Relaxed point defects in Ho3ONSe2 (C2/m)

Each is one defect in a periodic cell, named by the atoms that it adds and removes. Nearby atoms may have rearranged, and its site needn't be the most stable one. Unless it was free, the lattice is the bulk crystal's, which may come from another functional.

One interstitial Ni atom (Ho24N8NiO8Se16, charge +2, atomic moments summing to 1.8 μB), loosely relaxed in r2SCAN:
57
Lattice="-7.7005 5.7979 0.0339 -1.3624 3.8653 9.556 7.7005 9.6631 -0.0339" pbc="T T T"
Ho -1.71 1.922 0.43
Ho -1.684 5.789 0.54
Ho -1.693 9.638 0.525
Ho -1.712 13.472 0.515
O 0.471 1.911 1.247
O 0.391 5.735 1.3
O 0.404 9.636 1.32
O 0.357 13.575 1.29
Se -4.507 5.775 1.402
Se 3.131 7.701 1.397
Se -4.52 9.64 1.403
Se 3.071 11.594 1.392
N -1.685 7.68 1.789
N -1.695 11.6 1.77
N -1.659 3.585 2.123
N 6.02 9.938 2.102
Ho 0.579 3.867 2.438
Ho 0.396 11.578 2.444
Ho 0.548 15.433 2.423
Ho 0.407 7.705 2.452
Ho -3.368 7.728 3.107
Ho 4.082 9.617 3.144
Ho -3.386 11.567 3.11
Ni 6.184 11.585 3.117
Ho -3.59 3.878 3.185
Se 1.41 5.778 4.469
Se -6.425 7.707 4.525
Se 1.335 9.646 4.491
Se 1.363 13.522 4.487
Se -2.754 5.784 5.072
Se -2.693 9.648 5.055
Se 4.868 11.58 5.085
Se -2.715 13.513 5.054
Ho 2.097 7.711 6.431
Ho -5.607 9.641 6.463
Ho 2.027 11.576 6.457
Ho 2.089 15.446 6.45
Ho -1.702 3.86 7.083
Ho -1.718 7.726 7.065
Ho -1.744 11.578 7.097
Ho -1.714 15.406 7.093
N 0.379 7.723 7.716
N 0.356 11.579 7.75
N 0.383 15.429 7.732
N -7.313 9.63 7.758
Se 3.267 9.663 8.091
Se -4.431 11.565 8.139
Se 3.283 13.501 8.138
O -1.723 5.776 8.208
Se -4.42 7.718 8.173
O -1.737 13.512 8.246
O -1.747 17.358 8.231
O -1.748 9.643 8.255
Ho 0.405 5.788 8.965
Ho 0.376 9.638 8.986
Ho 0.367 13.514 9.023
Ho 0.366 17.363 8.985

One interstitial Ni atom (Ho24N8NiO8Se16, charge +4, atomic moments summing to 1.8 μB), loosely relaxed in r2SCAN:
57
Lattice="-7.7005 5.7979 0.0339 -1.3624 3.8653 9.556 7.7005 9.6631 -0.0339" pbc="T T T"
Ho -1.711 1.957 0.447
Ho -1.712 5.925 0.409
Ho -1.75 13.415 0.422
Ho -1.694 9.684 0.468
O 0.465 1.935 1.216
O 0.325 5.735 1.253
O 0.397 9.679 1.298
O 0.29 13.626 1.271
Se -4.503 5.807 1.415
Se 3.133 7.735 1.363
Se -4.547 9.646 1.395
Se 3.053 11.639 1.398
N -1.67 7.736 1.722
N -1.723 11.607 1.729
N 5.987 10.129 2.248
N -1.687 3.447 2.293
Ho 0.578 3.907 2.401
Ho 0.411 7.739 2.411
Ho 0.356 11.61 2.429
Ho 0.534 15.474 2.389
Ho -3.304 7.759 3.051
Ho -3.411 11.593 3.082
Ho -3.692 3.921 3.233
Ho 3.98 9.647 3.164
Ni 6.274 11.622 3.327
Se 1.399 5.796 4.43
Se 1.272 9.69 4.485
Se 1.338 13.576 4.485
Se -6.94 7.739 4.626
Se -2.793 9.669 5.04
Se -2.714 13.554 4.996
Se -2.81 5.827 5.056
Se 4.74 11.615 5.113
Ho 2.072 7.742 6.386
Ho -5.638 9.694 6.454
Ho 2.003 11.622 6.455
Ho 2.078 15.464 6.476
Ho -1.735 7.763 7.031
Ho -1.733 11.632 7.036
Ho -1.684 15.441 7.047
Ho -1.706 3.9 7.075
N 0.365 7.762 7.678
N 0.347 11.614 7.744
N -7.32 9.681 7.768
N 0.393 15.464 7.758
Se 3.265 9.678 8.038
Se -4.444 11.621 8.083
O -1.739 5.824 8.196
Se -4.431 7.762 8.186
O -1.754 9.704 8.189
O -1.733 13.549 8.198
Se 3.286 13.544 8.172
O -1.743 17.381 8.19
Ho 0.392 5.835 8.943
Ho 0.359 9.662 8.95
Ho 0.359 13.544 9.016
Ho 0.346 17.411 8.991

One interstitial Ni atom (Ho24N8NiO8Se16, charge -2), loosely relaxed in r2SCAN:
57
Lattice="-7.7005 5.7979 0.0339 -1.3624 3.8653 9.556 7.7005 9.6631 -0.0339" pbc="T T T"
Ho -1.708 1.939 0.49
Ho -1.703 5.742 0.542
Ho -1.719 9.663 0.514
Ho -1.718 13.579 0.551
O 0.504 1.935 1.174
O 0.389 5.772 1.272
O 0.378 9.657 1.284
O 0.364 13.571 1.283
Se -4.552 5.792 1.435
Se 3.117 7.744 1.386
Se -4.563 9.656 1.446
Se 3.027 11.599 1.363
N -1.686 7.703 1.809
N -1.714 11.624 1.802
N 6.007 9.843 1.916
N -1.68 3.693 1.957
Ho 0.415 7.716 2.438
Ho 0.387 11.615 2.448
Ho 0.455 3.813 2.465
Ho 0.445 15.513 2.458
Ho -3.376 7.714 3.08
Ho 4.191 9.713 3.127
Ho -3.42 11.617 3.106
Ho -3.5 3.819 3.16
Ni 6.17 11.597 3.261
Se 1.363 5.795 4.445
Se 1.266 9.657 4.476
Se 1.296 13.534 4.46
Se -6.831 7.734 4.587
Se -2.802 5.81 5.066
Se -2.788 9.655 5.057
Se -2.745 13.532 5.07
Se 4.753 11.595 5.15
Ho 2.086 7.716 6.413
Ho -5.667 9.598 6.425
Ho 2.023 11.623 6.435
Ho 2.023 15.509 6.405
Ho -1.753 3.863 7.064
Ho -1.758 7.723 7.064
Ho -1.783 11.59 7.096
Ho -1.763 15.47 7.082
N 0.353 7.744 7.694
N 0.313 11.591 7.741
N 0.325 15.463 7.737
N -7.361 9.641 7.756
Se 3.236 9.67 8.115
Se -4.444 11.569 8.131
Se 3.248 13.546 8.118
O -1.731 5.795 8.174
Se -4.439 7.732 8.169
O -1.765 9.638 8.239
O -1.771 13.539 8.231
O -1.774 17.394 8.252
Ho 0.398 5.791 8.933
Ho 0.357 9.654 8.98
Ho 0.35 13.541 8.993
Ho 0.35 17.395 8.997

One interstitial Ni atom (Ho24N8NiO8Se16, charge -1, atomic moments summing to 0.6 μB), relaxed in r2SCAN:
57
Lattice="-7.7005 5.7979 0.0339 -1.3624 3.8653 9.556 7.7005 9.6631 -0.0339" pbc="T T T"
Ho -1.698 1.933 0.547
Ho -1.706 5.804 0.534
Ho -1.739 9.655 0.535
Ho -1.718 13.529 0.521
O 0.424 1.931 1.293
O 0.405 5.823 1.302
O 0.376 9.658 1.307
O 0.401 13.522 1.284
Se -4.593 5.809 1.433
Se 3.092 7.723 1.42
Se -4.602 9.66 1.434
Se 3.105 11.595 1.444
N -1.661 3.874 1.788
N -1.719 7.731 1.838
N 6.037 9.661 1.761
N -1.755 11.598 1.797
Ho 0.42 3.866 2.449
Ho 0.35 11.597 2.422
Ho 0.417 15.458 2.449
Ho 0.383 7.734 2.476
Ho -3.359 3.942 3.1
Ho -3.431 7.748 3.117
Ho 4.339 9.589 3.069
Ho -3.432 11.581 3.116
Ni 2.776 11.597 3.862
Se 1.32 5.801 4.487
Se -6.413 7.723 4.524
Se 1.327 9.71 4.507
Se 1.34 13.488 4.5
Se 4.927 11.598 5.034
Se -2.734 5.824 5.087
Se -2.724 9.659 5.078
Se -2.713 13.504 5.082
Ho 2.057 7.738 6.435
Ho 2.05 15.46 6.442
Ho -5.636 9.652 6.468
Ho 2.084 11.595 6.543
Ho -1.752 3.869 7.095
Ho -1.754 7.729 7.107
Ho -1.746 11.593 7.105
Ho -1.756 15.452 7.102
N 0.348 7.728 7.737
N 0.344 15.452 7.748
N -7.352 9.659 7.761
N 0.325 11.598 7.796
Se 3.253 9.645 8.138
Se -4.45 11.592 8.143
O -1.75 5.79 8.245
Se -4.457 7.724 8.155
O -1.757 9.654 8.248
Se 3.252 13.553 8.152
O -1.753 17.395 8.233
O -1.765 13.528 8.252
Ho 0.369 5.796 8.995
Ho 0.357 9.66 9.016
Ho 0.345 13.533 9.03
Ho 0.364 17.391 8.999

One interstitial Ni atom (Ho24N8NiO8Se16, charge +1, atomic moments summing to 0.9 μB), loosely relaxed in r2SCAN:
57
Lattice="-7.7005 5.7979 0.0339 -1.3624 3.8653 9.556 7.7005 9.6631 -0.0339" pbc="T T T"
Ho -1.656 2.048 0.542
Ho -1.746 9.644 0.547
Ho -1.664 13.414 0.535
Ho -1.728 5.81 0.552
Ni 4.212 9.668 0.662
O 0.403 1.936 1.327
O 0.408 5.828 1.305
O 0.392 9.649 1.29
O 0.405 13.508 1.317
Se 3.113 7.715 1.426
Se -4.597 9.67 1.449
Se 3.116 11.611 1.434
Se -4.629 5.787 1.464
N 5.89 9.66 1.743
N -1.687 3.908 1.841
N -1.729 7.732 1.825
N -1.7 11.558 1.838
Ho 0.335 15.458 2.441
Ho 0.424 3.9 2.473
Ho 0.369 7.73 2.457
Ho 0.398 11.561 2.468
Ho -3.4 3.907 3.135
Ho -3.444 7.712 3.113
Ho -3.407 11.577 3.139
Ho 4.236 9.653 3.293
Se 1.391 5.804 4.486
Se -6.378 7.746 4.514
Se 1.399 9.638 4.476
Se 1.372 13.522 4.462
Se -2.724 5.807 5.082
Se -2.705 9.642 5.062
Se 4.995 11.626 5.051
Se -2.67 13.502 5.084
Ho 2.002 11.575 6.416
Ho 2.014 15.491 6.398
Ho 2.067 7.713 6.466
Ho -5.623 9.658 6.472
Ho -1.709 3.879 7.094
Ho -1.75 7.722 7.095
Ho -1.802 11.559 7.1
Ho -1.782 15.477 7.093
N 0.354 7.72 7.74
N 0.308 11.583 7.721
N 0.323 15.463 7.723
N -7.327 9.662 7.772
Se 3.239 13.529 7.958
Se -4.465 7.717 8.141
Se 3.224 9.679 8.106
Se -4.474 11.583 8.159
O -1.823 13.525 8.224
O -1.748 17.404 8.248
O -1.738 5.794 8.255
O -1.771 9.636 8.256
Ho 0.246 13.522 8.938
Ho 0.378 5.793 9.022
Ho 0.347 9.654 8.999
Ho 0.369 17.397 9.002

One interstitial Ni atom (Ho24N8NiO8Se16, charge +3, atomic moments summing to 2.6 μB), loosely relaxed in r2SCAN:
57
Lattice="-7.7005 5.7979 0.0339 -1.3624 3.8653 9.556 7.7005 9.6631 -0.0339" pbc="T T T"
Ho -1.687 1.921 0.449
Ho -1.677 5.842 0.472
Ho -1.673 9.644 0.497
Ho -1.716 13.412 0.463
O 0.483 1.91 1.232
O 0.38 5.718 1.274
O 0.421 9.64 1.31
O 0.337 13.582 1.281
Se -4.494 5.781 1.419
Se 3.156 7.706 1.39
Se -4.514 9.621 1.406
Se 3.078 11.601 1.397
N -1.653 7.688 1.754
N -1.693 11.582 1.75
N -1.656 3.496 2.223
N 6.021 10.037 2.194
Ho 0.605 3.879 2.418
Ho 0.437 7.706 2.431
Ho 0.391 11.574 2.437
Ho 0.557 15.428 2.407
Ho -3.3 7.725 3.073
Ho -3.377 11.563 3.105
Ho -3.636 3.871 3.223
Ho 4.045 9.631 3.171
Ni 6.331 11.604 3.275
Se 1.418 5.766 4.449
Se 1.313 9.649 4.492
Se 1.358 13.53 4.493
Se -6.873 7.705 4.622
Se -2.695 13.521 5.029
Se -2.788 5.796 5.071
Se -2.75 9.628 5.058
Se 4.816 11.576 5.105
Ho 2.1 7.703 6.411
Ho -5.622 9.65 6.469
Ho 2.038 11.577 6.459
Ho 2.09 15.438 6.469
Ho -1.688 3.857 7.078
Ho -1.71 7.724 7.051
Ho -1.724 11.587 7.065
Ho -1.681 15.403 7.069
N 0.389 7.726 7.699
N 0.37 11.578 7.742
N -7.305 9.637 7.776
N 0.404 15.423 7.752
Se 3.282 9.644 8.072
Se -4.423 11.569 8.121
O -1.719 5.78 8.203
Se -4.413 7.721 8.182
O -1.737 9.654 8.224
O -1.721 13.509 8.224
Se 3.301 13.506 8.159
O -1.73 17.348 8.211
Ho 0.412 5.796 8.955
Ho 0.385 9.635 8.964
Ho 0.378 13.508 9.022
Ho 0.37 17.362 8.992

One interstitial Ni atom (Ho48N16NiO16Se32), relaxed in r2SCAN:
113
Lattice="1.3624 7.7305 -9.556 1.3624 -7.7305 -9.556 -15.4011 0 0.0678" pbc="T T T"
Ho -6.695 0.001 -18.521
O -4.582 0.004 -17.754
Se -9.565 -0.003 -17.628
N 1.023 -0.004 -17.283
Ho -4.584 -1.934 -16.611
Ho -12.271 -0.004 -16.588
Ho -4.587 1.938 -16.615
Ho -8.39 -1.935 -15.959
Ho -0.684 -0.011 -15.988
Ho -8.392 1.934 -15.958
Se -11.309 -1.933 -14.559
Se -3.62 0.008 -14.582
Se -11.308 1.933 -14.56
Se -7.695 -3.867 -14.008
Se -0.002 -1.937 -14.031
Se -7.696 0.001 -14.01
Se 0.003 1.916 -14.021
Se -7.698 3.867 -14.01
Ho -10.618 -3.869 -12.61
Ho -2.918 -1.933 -12.626
Ho -10.618 -0.002 -12.608
Ho -2.916 1.93 -12.626
Ho -10.617 3.866 -12.608
Ho 0.973 -3.864 -12.004
Ho -6.725 -1.934 -11.975
Ho 0.971 -0.004 -12.005
Ho -6.729 1.931 -11.975
Ho 0.971 3.864 -12.01
N -4.627 -5.799 -11.336
N -12.322 -3.869 -11.311
N -4.623 -1.935 -11.326
N -12.323 0 -11.311
N -4.626 1.931 -11.337
N -12.325 3.868 -11.314
N -4.655 5.797 -11.268
Se -1.739 -3.866 -10.959
Se -9.436 -1.937 -10.951
Se -1.74 -0.004 -10.957
Se -9.439 -5.803 -10.943
O 0.974 -5.803 -10.867
O 0.973 -1.934 -10.862
Se -9.439 1.935 -10.944
O 0.973 1.934 -10.867
Se -1.728 3.846 -10.939
Se -9.439 5.796 -10.936
O 0.966 5.797 -10.862
O -6.735 -3.868 -10.83
O -6.735 -0.002 -10.831
O -6.743 3.854 -10.819
Ho -4.621 -3.869 -10.063
Ho -4.62 -0.001 -10.064
Ho -12.309 -5.805 -10.046
Ho -12.307 -1.935 -10.046
Ho -12.31 1.936 -10.046
Ho -4.632 3.854 -10.048
Ho -12.317 5.796 -10.041
Ho -0.331 -5.806 -9.012
Ho -8.068 -3.874 -8.984
Ho -0.331 -1.933 -9.004
Ho -8.068 0.007 -8.985
Ho -0.331 1.94 -9.012
Ho -8.057 3.863 -8.965
Ho -0.347 5.797 -8.998
O -13.616 -5.818 -8.19
O -5.949 -3.869 -8.215
O -13.607 -1.934 -8.189
O -5.948 0.001 -8.217
O -13.617 1.951 -8.19
O -5.943 3.859 -8.198
O -13.632 5.797 -8.183
Se -3.237 -5.813 -8.104
Se -10.924 -3.874 -8.086
Se -3.233 -1.934 -8.064
Se -10.925 0.007 -8.085
Se -3.237 1.946 -8.106
Se -10.927 3.867 -8.074
Se -3.235 5.797 -8.091
N -0.292 -3.874 -7.775
N -0.293 0.007 -7.775
N -8.05 -5.798 -7.7
N -8.09 -1.934 -7.737
N -8.048 1.93 -7.7
N -0.339 3.867 -7.727
N -8.046 5.797 -7.699
Ho -13.609 -3.87 -7.052
Ho -5.99 -1.934 -7.095
Ho -13.61 0.002 -7.052
Ho -5.947 1.924 -7.06
Ho -13.633 3.867 -7.032
Ho -1.984 -3.942 -6.458
Ho -1.984 0.078 -6.457
Ho -9.766 -1.934 -6.415
Ho -9.753 1.933 -6.404
Ho -2.048 3.874 -6.435
Ni -3.545 -1.934 -5.648
Se -4.973 -3.824 -5.007
Se -12.69 -1.933 -5.002
Se -4.973 -0.045 -5.007
Se -12.67 1.927 -5.005
Se -4.981 3.857 -5.023
Se -1.394 -1.934 -4.496
Se -9.061 -0.003 -4.455
Se -1.36 1.953 -4.465
Ho -11.979 -0.004 -3.051
Ho -4.279 1.93 -3.07
Ho -4.273 -1.934 -2.967
Ho -0.392 -0.002 -2.455
Ho -8.094 -1.934 -2.406
Ho -8.092 1.931 -2.419
N -13.687 -0.006 -1.757
Se -3.092 0.016 -1.382
O -8.106 0.008 -1.263
Ho -5.995 0.007 -0.492

One interstitial Ni atom (Ho24N8NiO8Se16, charge +3, atomic moments summing to 2.6 μB), loosely relaxed in HSE06:
57
Lattice="-7.7005 5.7979 0.0339 -1.3624 3.8653 9.556 7.7005 9.6631 -0.0339" pbc="T T T"
Ho -1.684 1.923 0.459
Ho -1.676 5.859 0.471
Ho -1.67 9.645 0.503
Ho -1.715 13.394 0.459
O 0.485 1.91 1.235
O 0.38 5.721 1.271
O 0.424 9.641 1.305
O 0.336 13.582 1.277
Se -4.488 5.779 1.419
Se 3.161 7.71 1.388
Se -4.51 9.624 1.398
Se 3.08 11.602 1.401
N -1.688 11.578 1.75
N -1.646 7.694 1.752
N -1.647 3.49 2.238
N 6.029 10.046 2.213
Ho 0.617 3.886 2.407
Ho 0.439 7.71 2.426
Ho 0.395 11.57 2.43
Ho 0.567 15.423 2.396
Ho -3.296 7.729 3.061
Ho -3.374 11.561 3.096
Ho -3.626 3.874 3.22
Ho 4.049 9.633 3.173
Ni 6.354 11.605 3.273
Se 1.442 5.764 4.446
Se 1.328 9.654 4.491
Se 1.382 13.527 4.489
Se -6.856 7.703 4.605
Se -2.719 13.516 5.032
Se -2.815 5.802 5.074
Se -2.773 9.625 5.057
Se 4.833 11.581 5.101
Ho 2.092 7.708 6.417
Ho -5.626 9.653 6.482
Ho 2.031 11.572 6.466
Ho 2.084 15.429 6.48
Ho -1.696 3.859 7.092
Ho -1.718 7.727 7.059
Ho -1.728 11.587 7.067
Ho -1.686 15.397 7.076
N 0.379 7.725 7.697
N 0.362 11.576 7.742
N -7.314 9.639 7.776
N 0.396 15.421 7.752
Se 3.28 9.645 8.071
Se -4.427 11.573 8.123
O -1.727 5.782 8.212
Se -4.416 7.716 8.189
O -1.742 9.657 8.224
O -1.726 13.505 8.226
Se 3.299 13.499 8.165
O -1.734 17.34 8.211
Ho 0.403 5.798 8.95
Ho 0.378 9.635 8.954
Ho 0.374 13.505 9.012
Ho 0.363 17.361 8.98

One interstitial Ni atom (Ho24N8NiO8Se16, charge +2, atomic moments summing to 1.8 μB), loosely relaxed in HSE06:
57
Lattice="-7.7005 5.7979 0.0339 -1.3624 3.8653 9.556 7.7005 9.6631 -0.0339" pbc="T T T"
Ho -1.7 1.921 0.497
Ho -1.673 5.79 0.543
Ho -1.685 9.645 0.526
Ho -1.702 13.471 0.526
O 0.465 1.912 1.288
O 0.415 5.766 1.281
O 0.417 9.64 1.305
O 0.382 13.539 1.273
Se -4.498 5.78 1.399
Se 3.149 7.706 1.386
Se -4.509 9.637 1.406
Se 3.089 11.592 1.394
N -1.663 7.687 1.781
N -1.686 11.596 1.772
N -1.632 3.611 2.098
N 6.047 9.911 2.08
Ho 0.589 3.914 2.414
Ho 0.432 7.721 2.439
Ho 0.408 11.563 2.434
Ho 0.563 15.383 2.397
Ho -3.338 7.715 3.077
Ho 4.139 9.625 3.119
Ho -3.376 11.579 3.107
Ho -3.533 3.876 3.157
Ni 6.405 11.584 3.21
Se 1.437 5.777 4.463
Se -6.659 7.712 4.549
Se 1.345 9.651 4.486
Se 1.392 13.515 4.478
Se -2.806 5.796 5.085
Se -2.758 9.627 5.06
Se 4.869 11.58 5.063
Se -2.749 13.516 5.071
Ho 2.085 7.72 6.435
Ho -5.637 9.643 6.482
Ho 2.016 11.569 6.455
Ho 2.067 15.436 6.459
Ho -1.724 3.866 7.106
Ho -1.734 7.722 7.081
Ho -1.761 11.575 7.093
Ho -1.728 15.406 7.103
N 0.366 7.719 7.717
N 0.34 11.575 7.736
N 0.366 15.425 7.737
N -7.334 9.645 7.771
Se 3.259 9.665 8.094
Se -4.448 11.567 8.145
Se 3.265 13.497 8.128
O -1.736 5.78 8.235
Se -4.442 7.714 8.162
O -1.747 13.505 8.243
O -1.756 17.358 8.233
O -1.759 9.642 8.252
Ho 0.383 5.795 8.973
Ho 0.372 9.642 8.963
Ho 0.364 13.506 9.002
Ho 0.363 17.358 8.97

One interstitial Ni atom (Ho24N8NiO8Se16, charge +1, atomic moments summing to 1 μB), relaxed in HSE06:
57
Lattice="-7.7005 5.7979 0.0339 -1.3624 3.8653 9.556 7.7005 9.6631 -0.0339" pbc="T T T"
Ho -1.642 2.042 0.558
Ho -1.72 5.807 0.561
Ho -1.741 9.643 0.561
Ni 4.219 9.667 0.634
Ho -1.652 13.422 0.554
O 0.411 1.942 1.325
O 0.407 5.826 1.306
O 0.393 9.649 1.288
O 0.41 13.51 1.318
Se 3.113 7.708 1.441
Se -4.596 9.673 1.448
Se 3.115 11.616 1.441
Se -4.618 5.786 1.462
N -1.684 3.904 1.84
N -1.727 7.73 1.824
N 5.907 9.664 1.754
N -1.692 11.56 1.835
Ho 0.37 7.729 2.45
Ho 0.345 15.458 2.435
Ho 0.424 3.901 2.47
Ho 0.404 11.56 2.462
Ho -3.388 3.899 3.138
Ho -3.432 7.726 3.115
Ho -3.393 11.57 3.135
Ho 4.261 9.659 3.285
Se 1.387 13.526 4.448
Se 1.41 5.803 4.479
Se -6.355 7.748 4.501
Se 1.421 9.629 4.46
Se -2.738 5.809 5.086
Se -2.721 9.649 5.076
Se 4.99 11.627 5.06
Se -2.694 13.495 5.09
Ho 1.982 11.572 6.407
Ho 1.992 15.489 6.397
Ho 2.055 7.712 6.468
Ho -5.634 9.657 6.48
Ho -1.707 3.879 7.103
Ho -1.75 7.722 7.103
Ho -1.809 11.557 7.105
Ho -1.791 15.482 7.094
N 0.35 7.727 7.743
N 0.297 11.586 7.718
N 0.309 15.456 7.722
N -7.33 9.659 7.781
Se 3.238 13.526 7.924
Se -4.47 7.709 8.142
Se 3.213 9.685 8.113
Se -4.479 11.585 8.164
O -1.828 13.526 8.228
O -1.739 5.795 8.259
O -1.777 9.636 8.257
O -1.753 17.4 8.253
Ho 0.227 13.52 8.928
Ho 0.373 5.797 9.013
Ho 0.335 9.661 8.996
Ho 0.361 17.39 8.995

One interstitial Ni atom (Ho24N8NiO8Se16), relaxed in HSE06:
57
Lattice="-7.7005 5.7979 0.0339 -1.3624 3.8653 9.556 7.7005 9.6631 -0.0339" pbc="T T T"
Ho -1.712 13.529 0.537
Ho -1.692 1.932 0.56
Ho -1.699 5.803 0.551
Ho -1.731 9.659 0.552
O 0.429 1.933 1.298
O 0.411 5.82 1.308
O 0.383 9.668 1.31
O 0.406 13.516 1.288
Se -4.58 5.806 1.427
Se 3.102 7.73 1.413
Se -4.592 9.657 1.44
Se 3.112 11.594 1.45
N -1.658 3.873 1.786
N -1.71 7.733 1.826
N 6.045 9.659 1.753
N -1.75 11.6 1.796
Ho 0.421 3.864 2.437
Ho 0.352 11.597 2.425
Ho 0.428 15.454 2.427
Ho 0.393 7.74 2.452
Ho -3.352 3.936 3.096
Ho -3.413 7.735 3.112
Ho 4.355 9.595 3.064
Ho -3.431 11.596 3.109
Ni 2.774 11.592 3.871
Se 1.37 5.801 4.481
Se -6.362 7.72 4.527
Se 1.35 9.703 4.518
Se 1.364 13.495 4.502
Se 4.926 11.598 5.032
Se -2.743 5.819 5.091
Se -2.754 9.66 5.078
Se -2.73 13.509 5.088
Ho 2.05 7.729 6.442
Ho 2.049 15.45 6.449
Ho -5.654 9.66 6.474
Ho 2.059 11.604 6.544
Ho -1.762 3.866 7.108
Ho -1.76 7.729 7.112
Ho -1.758 11.595 7.118
Ho -1.762 15.453 7.105
N 0.345 7.727 7.73
N 0.341 15.453 7.736
N -7.359 9.657 7.764
N 0.316 11.598 7.798
Se -4.477 7.725 8.145
Se 3.234 9.647 8.127
Se -4.469 11.594 8.139
Se 3.234 13.552 8.143
O -1.759 5.792 8.248
O -1.763 17.387 8.238
O -1.767 9.65 8.252
O -1.775 13.534 8.256
Ho 0.358 5.795 8.987
Ho 0.344 9.66 9.011
Ho 0.335 13.535 9.021
Ho 0.35 17.387 8.993

One interstitial Ni atom (Ho24N8NiO8Se16, charge -1, atomic moments summing to 0.6 μB), relaxed in HSE06:
57
Lattice="-7.7005 5.7979 0.0339 -1.3624 3.8653 9.556 7.7005 9.6631 -0.0339" pbc="T T T"
Ho -1.696 5.803 0.541
Ho -1.73 9.657 0.543
Ho -1.709 13.53 0.528
Ho -1.69 1.935 0.553
O 0.43 1.932 1.288
O 0.413 5.823 1.295
O 0.383 9.663 1.3
O 0.408 13.521 1.279
Se -4.581 5.811 1.431
Se 3.102 7.726 1.416
Se -4.592 9.659 1.435
Se 3.112 11.596 1.449
N -1.656 3.874 1.794
N -1.712 7.732 1.839
N 6.042 9.661 1.763
N -1.749 11.6 1.802
Ho 0.424 3.865 2.444
Ho 0.356 11.597 2.419
Ho 0.422 15.457 2.439
Ho 0.388 7.734 2.465
Ho -3.353 3.936 3.095
Ho -3.42 7.748 3.111
Ho 4.348 9.597 3.063
Ho -3.428 11.586 3.108
Ni 2.771 11.595 3.868
Se 1.329 5.8 4.483
Se -6.405 7.719 4.519
Se 1.325 9.705 4.508
Se 1.338 13.489 4.504
Se 4.922 11.598 5.03
Se -2.755 5.823 5.087
Se -2.758 9.662 5.081
Se -2.743 13.506 5.087
Ho 2.053 7.734 6.443
Ho 2.048 15.464 6.449
Ho -5.643 9.649 6.474
Ho 2.075 11.593 6.545
Ho -1.753 3.869 7.104
Ho -1.756 7.729 7.113
Ho -1.749 11.594 7.116
Ho -1.759 15.452 7.111
N 0.342 7.726 7.739
N 0.338 15.453 7.747
N -7.358 9.659 7.766
N 0.321 11.597 7.798
Se 3.253 9.643 8.143
Se -4.45 11.591 8.149
O -1.754 5.79 8.244
Se -4.456 7.724 8.162
O -1.76 9.652 8.247
Se 3.251 13.552 8.152
O -1.757 17.393 8.233
O -1.769 13.528 8.253
Ho 0.363 5.796 8.984
Ho 0.352 9.658 9.004
Ho 0.341 13.534 9.016
Ho 0.358 17.39 8.987

One interstitial Ni atom (Ho24N8NiO8Se16, charge -2), loosely relaxed in HSE06:
57
Lattice="-7.7005 5.7979 0.0339 -1.3624 3.8653 9.556 7.7005 9.6631 -0.0339" pbc="T T T"
Ho -1.699 1.94 0.506
Ho -1.696 5.746 0.55
Ho -1.712 9.663 0.529
Ho -1.71 13.576 0.56
O 0.507 1.934 1.173
O 0.395 5.776 1.269
O 0.384 9.66 1.281
O 0.371 13.57 1.279
Se -4.55 5.788 1.428
Se 3.121 7.747 1.382
Se -4.554 9.655 1.443
Se 3.038 11.6 1.361
N -1.683 7.704 1.816
N -1.709 11.624 1.806
N -1.675 3.712 1.944
N 6.01 9.827 1.903
Ho 0.417 7.718 2.431
Ho 0.39 11.615 2.442
Ho 0.452 3.813 2.455
Ho 0.441 15.511 2.452
Ho -3.484 3.821 3.149
Ho -3.378 7.709 3.073
Ho 4.207 9.716 3.115
Ho -3.416 11.623 3.098
Ni 6.169 11.598 3.253
Se 1.374 5.795 4.442
Se 1.277 9.66 4.469
Se 1.306 13.528 4.458
Se -6.837 7.731 4.588
Se -2.817 5.806 5.075
Se -2.803 9.653 5.059
Se 4.774 11.597 5.144
Se -2.758 13.539 5.077
Ho 2.078 7.723 6.42
Ho -5.67 9.596 6.434
Ho 2.02 11.618 6.44
Ho 2.02 15.503 6.412
Ho -1.759 3.863 7.08
Ho -1.762 7.724 7.078
Ho -1.786 11.592 7.106
Ho -1.767 15.469 7.095
N 0.346 7.744 7.696
N 0.307 11.593 7.741
N 0.318 15.464 7.735
N -7.368 9.638 7.756
Se 3.235 9.673 8.127
Se -4.446 11.566 8.137
Se 3.246 13.544 8.118
O -1.74 5.795 8.18
Se -4.439 7.725 8.173
O -1.771 9.64 8.241
O -1.778 13.539 8.237
O -1.78 17.391 8.255
Ho 0.386 5.79 8.923
Ho 0.348 9.656 8.968
Ho 0.343 13.544 8.981
Ho 0.342 17.392 8.985
